Relaxed crystal structures

AgCuCdGeSe4 (I-4), relaxed in HSE06+D3:
{"group": "I-4", "cell": {"a": 5.799, "c": 11.305}, "sites": [["Ag", "2a", 0, 0, 0], ["Cu", "2b", 0, 0, 0.5], ["Cd", "2c", 0, 0.5, 0.25], ["Ge", "2d", 0, 0.5, 0.75], ["Se", "8g", 0.2143, 0.2563, 0.6239]]}
